Relaxed structures from a DFT study of GeH4 adsorbed on bare C54-TiSi2(001)

They can include metastable forms and reference structures, such as a clean host or a free molecule. Learned potentials proposed many of the starting structures, and made any amorphous part.

A slab (1 Ge, 4 H, 64 Si and 32 Ti atoms), relaxed in vdW-DF2 with the first 48 atoms held:
101
Lattice="12.8861 0 0 -1.8106 12.8293 0 0 0 23.621" pbc="T T F"
Si 5.096 0.261 5.135
Ti 2.303 0.802 5.135
Si 12.396 1.342 5.135
Si 9.702 1.865 5.135
Ti 6.909 2.405 5.135
Si 4.116 2.946 5.135
Si 1.421 3.468 5.135
Ti 11.515 4.009 5.135
Si 8.722 4.55 5.135
Si 6.028 5.072 5.135
Ti 3.235 5.613 5.135
Si 0.442 6.154 5.135
Si 10.634 6.676 5.135
Ti 7.841 7.217 5.135
Si 5.048 7.757 5.135
Si 2.354 8.28 5.135
Ti -0.44 8.82 5.135
Si 9.654 9.361 5.135
Si 6.959 9.883 5.135
Ti 4.166 10.424 5.135
Si 1.373 10.964 5.135
Si -1.321 11.486 5.135
Ti 8.773 12.027 5.135
Si 5.979 12.568 5.135
Ti 0 0 7.319
Si 10.093 0.541 7.319
Si 7.399 1.063 7.319
Ti 4.606 1.604 7.319
Si 1.813 2.144 7.319
Si 12.005 2.666 7.319
Ti 9.212 3.207 7.319
Si 6.419 3.749 7.319
Si 3.725 4.27 7.319
Ti 0.931 4.811 7.319
Si 11.025 5.352 7.319
Si 8.331 5.873 7.319
Ti 5.538 6.415 7.319
Si 2.745 6.956 7.319
Si 0.05 7.478 7.319
Ti 10.144 8.019 7.319
Si 7.35 8.559 7.319
Si 4.656 9.081 7.319
Ti 1.864 9.622 7.319
Si -0.929 10.163 7.319
Si 9.262 10.685 7.319
Ti 6.469 11.226 7.319
Si 3.677 11.766 7.319
Si 0.982 12.288 7.319
Ti 6.415 0.012 9.534
Si 3.682 0.544 9.465
Si 0.912 1.065 9.503
Si 8.202 2.152 9.49
Si 5.57 2.642 9.476
Si -0.03 3.802 9.515
Si 10.211 4.219 9.506
Ti 7.393 4.817 9.537
Si 1.846 5.856 9.451
Si 9.341 6.911 9.487
Si 6.406 7.524 9.456
Si 1.04 8.535 9.469
Si 10.954 9.12 9.488
Si 5.485 10.243 9.483
Ti 0.012 11.226 9.52
Si 10.077 11.813 9.495
Si 7.426 12.247 9.511
Ti 11.033 1.61 9.569
Ti 2.796 3.194 9.57
Si 4.719 5.344 9.553
Ti -0.881 6.432 9.612
Ti 3.721 8.018 9.591
Ti 8.289 9.616 9.594
Si 2.757 10.671 9.571
Si 7.779 7.042 11.402
Si -0.382 8.962 11.379
Si 2.64 4.918 11.544
Ti 8.754 0.835 11.583
Ti 5.125 3.893 11.623
Ti 9.823 5.569 11.61
Ti 1.571 7.239 11.632
Ti 5.896 8.863 11.597
Ti 10.484 10.475 11.624
Ti 2.366 12.176 11.623
Si -0.319 12.744 11.614
Si 11.812 0.159 11.706
Ti 0.362 2.406 11.657
Si 10.415 3.049 11.737
Si 7.945 3.455 11.717
Si 0.086 4.984 11.738
Si 7.536 11.102 11.749
Si 4.673 6.475 11.785
Si 2.949 9.561 11.768
Si 4.999 11.28 11.75
Si 3.075 1.956 11.96
Si 6.276 0.708 12.172
Si 8.453 9.091 12.534
Si -0.978 6.928 12.561
H 6.728 3.706 12.78
H 0.326 2.459 13.704
Ge 1.925 2.441 14.102
H 2.08 3.757 14.911
H 1.977 1.237 15.081

A slab (1 Ge, 4 H, 64 Si and 32 Ti atoms), relaxed in optB88-vdW with the first 48 atoms held:
101
Lattice="12.6778 0 0 -1.7814 12.6219 0 0 0 23.2392" pbc="T T F"
Si 5.014 0.257 5.052
Ti 2.265 0.789 5.052
Si 12.195 1.321 5.052
Si 9.545 1.835 5.052
Ti 6.797 2.366 5.052
Si 4.05 2.899 5.052
Si 1.398 3.412 5.052
Ti 11.329 3.945 5.052
Si 8.581 4.476 5.052
Si 5.93 4.99 5.052
Ti 3.183 5.522 5.052
Si 0.434 6.054 5.052
Si 10.462 6.568 5.052
Ti 7.714 7.1 5.052
Si 4.966 7.632 5.052
Si 2.316 8.146 5.052
Ti -0.433 8.677 5.052
Si 9.498 9.21 5.052
Si 6.847 9.723 5.052
Ti 4.099 10.256 5.052
Si 1.351 10.787 5.052
Si -1.299 11.3 5.052
Ti 8.631 11.833 5.052
Si 5.883 12.365 5.052
Ti 0 0 7.201
Si 9.93 0.532 7.201
Si 7.279 1.046 7.201
Ti 4.532 1.578 7.201
Si 1.783 2.11 7.201
Si 11.811 2.623 7.201
Ti 9.063 3.156 7.201
Si 6.315 3.688 7.201
Si 3.665 4.201 7.201
Ti 0.916 4.733 7.201
Si 10.847 5.265 7.201
Si 8.196 5.779 7.201
Ti 5.448 6.311 7.201
Si 2.701 6.843 7.201
Si 0.049 7.357 7.201
Ti 9.98 7.889 7.201
Si 7.231 8.421 7.201
Si 4.581 8.934 7.201
Ti 1.834 9.466 7.201
Si -0.914 9.999 7.201
Si 9.113 10.512 7.201
Ti 6.364 11.045 7.201
Si 3.617 11.576 7.201
Si 0.966 12.089 7.201
Si 8.139 2.086 9.335
Si 1.844 5.764 9.339
Ti 11.764 6.324 9.326
Si 6.356 7.386 9.341
Si 0.907 8.409 9.348
Ti 8.172 9.479 9.33
Si 2.752 10.53 9.35
Ti 4.56 12.61 9.326
Si 3.599 0.554 9.354
Si 0.885 1.093 9.369
Si 5.488 2.552 9.431
Ti 2.721 3.144 9.422
Si -0.045 3.754 9.387
Si 9.962 4.232 9.362
Ti 7.25 4.73 9.448
Si 4.547 5.228 9.365
Si 9.029 6.901 9.381
Ti 3.644 7.896 9.433
Si 10.922 8.897 9.385
Si 5.421 10.047 9.362
Ti 0.022 11.047 9.412
Si 9.985 11.556 9.359
Si 7.313 12.044 9.368
Ti 10.849 1.597 9.472
Si 2.158 4.57 11.437
Si 11.469 0.048 11.513
Ti 8.671 0.774 11.453
Ti 0.354 2.436 11.53
Si 10.26 3.139 11.534
Ti 5.113 3.956 11.529
Ti 9.474 5.607 11.477
Si 6.797 6.304 11.475
Si 4.223 6.386 11.508
Ti 1.457 7.097 11.473
Ti 5.821 8.721 11.466
Si 3.072 9.396 11.501
Si 0.525 9.546 11.488
Ti 10.5 10.211 11.486
Si 5.047 11.347 11.548
Ti 2.239 11.879 11.455
Si -0.395 12.607 11.487
Si 6.005 1.047 11.641
Si 7.666 3.218 11.571
Si -0.477 5.116 11.579
Si 11.412 7.481 11.602
Si 8.579 8.337 11.598
Si 7.701 10.72 11.562
Si 3.2 1.929 11.719
H 6.631 3.731 12.769
H 0.362 2.531 13.509
Ge 2 2.447 13.808
H 2.216 3.729 14.653
H 2.035 1.229 14.769

A slab (1 Ge, 4 H, 64 Si and 32 Ti atoms), relaxed in RPBE with the first 48 atoms held:
101
Lattice="12.7079 0 0 -1.7856 12.6519 0 0 0 23.2944" pbc="T T F"
Si 5.026 0.257 5.064
Ti 2.271 0.791 5.064
Si 12.225 1.324 5.064
Si 9.568 1.839 5.064
Ti 6.813 2.372 5.064
Si 4.059 2.906 5.064
Si 1.402 3.42 5.064
Ti 11.355 3.954 5.064
Si 8.602 4.487 5.064
Si 5.944 5.002 5.064
Ti 3.19 5.535 5.064
Si 0.435 6.069 5.064
Si 10.486 6.583 5.064
Ti 7.733 7.117 5.064
Si 4.978 7.65 5.064
Si 2.321 8.165 5.064
Ti -0.433 8.698 5.064
Si 9.52 9.232 5.064
Si 6.863 9.746 5.064
Ti 4.109 10.28 5.064
Si 1.354 10.813 5.064
Si -1.302 11.327 5.064
Ti 8.651 11.861 5.064
Si 5.896 12.395 5.064
Ti 0 0 7.218
Si 9.954 0.534 7.218
Si 7.296 1.048 7.218
Ti 4.542 1.582 7.218
Si 1.788 2.115 7.218
Si 11.839 2.629 7.218
Ti 9.085 3.163 7.218
Si 6.33 3.697 7.218
Si 3.673 4.211 7.218
Ti 0.919 4.744 7.218
Si 10.872 5.278 7.218
Si 8.216 5.792 7.218
Ti 5.461 6.326 7.218
Si 2.707 6.86 7.218
Si 0.05 7.374 7.218
Ti 10.003 7.908 7.218
Si 7.249 8.441 7.218
Si 4.592 8.955 7.218
Ti 1.838 9.489 7.218
Si -0.917 10.023 7.218
Si 9.134 10.537 7.218
Ti 6.38 11.071 7.218
Si 3.626 11.604 7.218
Si 0.968 12.118 7.218
Ti 4.569 12.644 9.349
Si 3.595 0.557 9.39
Si 0.897 1.093 9.397
Si 8.156 2.092 9.368
Si -0.043 3.757 9.422
Si 9.993 4.246 9.383
Si 4.551 5.242 9.394
Si 1.854 5.78 9.373
Ti 11.794 6.342 9.351
Si 9.043 6.913 9.407
Si 6.377 7.41 9.368
Ti 3.652 7.912 9.443
Si 0.905 8.426 9.375
Si 10.953 8.924 9.411
Ti 8.191 9.499 9.357
Si 5.432 10.065 9.401
Si 2.765 10.554 9.376
Ti 0.023 11.072 9.432
Si 10.003 11.58 9.38
Si 7.33 12.077 9.402
Ti 10.876 1.6 9.484
Si 5.505 2.567 9.454
Ti 2.727 3.151 9.452
Ti 7.269 4.741 9.47
Si 11.467 0.058 11.53
Ti 8.679 0.774 11.509
Si 2.164 4.572 11.481
Ti 9.497 5.61 11.526
Si 6.79 6.297 11.497
Si 4.202 6.418 11.53
Ti 1.437 7.111 11.528
Ti 5.86 8.743 11.53
Si 3.112 9.399 11.522
Si 0.546 9.586 11.514
Ti 10.53 10.248 11.536
Ti 2.252 11.894 11.506
Si -0.413 12.607 11.517
Si 5.985 1.138 11.622
Ti 0.367 2.438 11.588
Si 10.306 3.133 11.55
Si 7.685 3.237 11.598
Ti 5.123 3.965 11.584
Si -0.49 5.126 11.594
Si 11.393 7.558 11.591
Si 8.648 8.297 11.592
Si 7.733 10.745 11.583
Si 5.048 11.398 11.569
Si 3.215 1.889 11.731
H 6.671 3.773 12.818
H 0.411 2.538 13.597
Ge 2.056 2.424 13.864
H 2.313 3.69 14.73
H 2.083 1.198 14.822

A slab (64 Si and 32 Ti atoms), relaxed in vdW-DF2 with the first 48 atoms held:
96
Lattice="12.8861 0 0 -1.8106 12.8293 0 0 0 23.621" pbc="T T F"
Si 5.096 0.261 5.135
Ti 2.303 0.802 5.135
Si 12.396 1.342 5.135
Si 9.702 1.865 5.135
Ti 6.909 2.405 5.135
Si 4.116 2.946 5.135
Si 1.421 3.468 5.135
Ti 11.515 4.009 5.135
Si 8.722 4.55 5.135
Si 6.028 5.072 5.135
Ti 3.235 5.613 5.135
Si 0.442 6.154 5.135
Si 10.634 6.676 5.135
Ti 7.841 7.217 5.135
Si 5.048 7.757 5.135
Si 2.354 8.28 5.135
Ti -0.44 8.82 5.135
Si 9.654 9.361 5.135
Si 6.959 9.883 5.135
Ti 4.166 10.424 5.135
Si 1.373 10.964 5.135
Si -1.321 11.486 5.135
Ti 8.773 12.027 5.135
Si 5.979 12.568 5.135
Ti 0 0 7.319
Si 10.093 0.541 7.319
Si 7.399 1.063 7.319
Ti 4.606 1.604 7.319
Si 1.813 2.144 7.319
Si 12.005 2.666 7.319
Ti 9.212 3.207 7.319
Si 6.419 3.749 7.319
Si 3.725 4.27 7.319
Ti 0.931 4.811 7.319
Si 11.025 5.352 7.319
Si 8.331 5.873 7.319
Ti 5.538 6.415 7.319
Si 2.745 6.956 7.319
Si 0.05 7.478 7.319
Ti 10.144 8.019 7.319
Si 7.35 8.559 7.319
Si 4.656 9.081 7.319
Ti 1.864 9.622 7.319
Si -0.929 10.163 7.319
Si 9.262 10.685 7.319
Ti 6.469 11.226 7.319
Si 3.677 11.766 7.319
Si 0.982 12.288 7.319
Si 3.702 0.547 9.48
Si 0.941 1.014 9.494
Si 8.27 2.193 9.494
Si 5.509 2.661 9.479
Ti 2.775 3.221 9.53
Si -0.051 3.804 9.54
Si 10.236 4.192 9.506
Ti 7.372 4.814 9.517
Si 1.863 5.874 9.461
Si 9.337 6.909 9.497
Si 6.403 7.489 9.473
Si 0.998 8.547 9.473
Si 10.95 9.129 9.497
Si 5.538 10.163 9.461
Ti 0.029 11.223 9.517
Si 10.051 11.845 9.506
Si 7.452 12.232 9.54
Ti 4.626 12.816 9.53
Ti 11.049 1.604 9.566
Si 4.656 5.412 9.555
Ti -0.895 6.431 9.627
Ti 3.701 8.018 9.575
Ti 8.296 9.606 9.627
Si 2.745 10.624 9.554
Si 7.849 7.09 11.393
Si -0.448 8.947 11.392
Ti 8.55 0.777 11.558
Si 5.903 1.467 11.629
Si 3.308 1.742 11.63
Ti 0.661 2.431 11.558
Ti 4.968 3.932 11.613
Si 2.429 4.85 11.612
Ti 9.812 5.5 11.63
Ti 1.466 7.215 11.616
Ti 5.934 8.822 11.616
Ti 10.474 10.537 11.63
Si 4.971 11.186 11.612
Ti 2.431 12.104 11.612
Si 7.671 3.392 11.67
Si 4.458 6.531 11.742
Si 2.942 9.506 11.742
Si -0.27 12.646 11.67
Si 11.995 0.301 11.77
Si 10.102 2.907 11.77
Si -0.038 4.903 11.881
Si 7.438 11.134 11.882
Si 11.823 6.878 12.565
Si 8.463 9.159 12.565

A slab (64 Si and 32 Ti atoms), relaxed in optB88-vdW with the first 48 atoms held:
96
Lattice="12.6778 0 0 -1.7814 12.6219 0 0 0 23.2392" pbc="T T F"
Si 5.014 0.257 5.052
Ti 2.265 0.789 5.052
Si 12.195 1.321 5.052
Si 9.545 1.835 5.052
Ti 6.797 2.366 5.052
Si 4.05 2.899 5.052
Si 1.398 3.412 5.052
Ti 11.329 3.945 5.052
Si 8.581 4.476 5.052
Si 5.93 4.99 5.052
Ti 3.183 5.522 5.052
Si 0.434 6.054 5.052
Si 10.462 6.568 5.052
Ti 7.714 7.1 5.052
Si 4.966 7.632 5.052
Si 2.316 8.146 5.052
Ti -0.433 8.677 5.052
Si 9.498 9.21 5.052
Si 6.847 9.723 5.052
Ti 4.099 10.256 5.052
Si 1.351 10.787 5.052
Si -1.299 11.3 5.052
Ti 8.631 11.833 5.052
Si 5.883 12.365 5.052
Ti 0 0 7.201
Si 9.93 0.532 7.201
Si 7.279 1.046 7.201
Ti 4.532 1.578 7.201
Si 1.783 2.11 7.201
Si 11.811 2.623 7.201
Ti 9.063 3.156 7.201
Si 6.315 3.688 7.201
Si 3.665 4.201 7.201
Ti 0.916 4.733 7.201
Si 10.847 5.265 7.201
Si 8.196 5.779 7.201
Ti 5.448 6.311 7.201
Si 2.701 6.843 7.201
Si 0.049 7.357 7.201
Ti 9.98 7.889 7.201
Si 7.231 8.421 7.201
Si 4.581 8.934 7.201
Ti 1.834 9.466 7.201
Si -0.914 9.999 7.201
Si 9.113 10.512 7.201
Ti 6.364 11.045 7.201
Si 3.617 11.576 7.201
Si 0.966 12.089 7.201
Ti 6.314 0.012 9.324
Si 0.926 1.027 9.338
Si 8.139 2.127 9.338
Ti 2.751 3.143 9.324
Si -0.01 3.719 9.338
Si 9.998 4.194 9.339
Si 6.251 7.441 9.308
Si 1.032 8.335 9.308
Si 9.964 11.581 9.34
Si 7.295 12.058 9.338
Si 3.59 0.566 9.391
Ti 10.871 1.577 9.406
Si 5.476 2.588 9.391
Ti 7.255 4.742 9.408
Si 4.553 5.25 9.399
Si 1.914 5.692 9.367
Si 9.16 6.827 9.363
Si 10.802 8.95 9.363
Si 5.37 10.084 9.367
Si 2.731 10.527 9.399
Ti 0.029 11.034 9.408
Ti -0.871 6.32 9.456
Ti 3.642 7.888 9.462
Ti 8.154 9.457 9.456
Si 7.476 6.843 11.265
Si -0.193 8.932 11.264
Ti 8.666 0.81 11.424
Ti 0.401 2.344 11.423
Si 11.458 0.134 11.482
Si 10.287 3.02 11.481
Si 7.706 3.259 11.472
Ti 4.942 3.831 11.521
Si -0.189 4.84 11.534
Ti 9.591 5.49 11.466
Si 4.573 6.435 11.524
Ti 1.499 6.987 11.481
Ti 5.786 8.789 11.481
Si 2.712 9.342 11.524
Ti 10.372 10.286 11.467
Si 7.474 10.937 11.534
Ti 2.342 11.946 11.52
Si -0.421 12.517 11.472
Si 5.982 1.206 11.57
Si 3.084 1.949 11.57
Si 2.313 4.394 11.552
Si 4.972 11.383 11.553
Si 11.602 6.906 12.235
Si 8.361 8.872 12.236
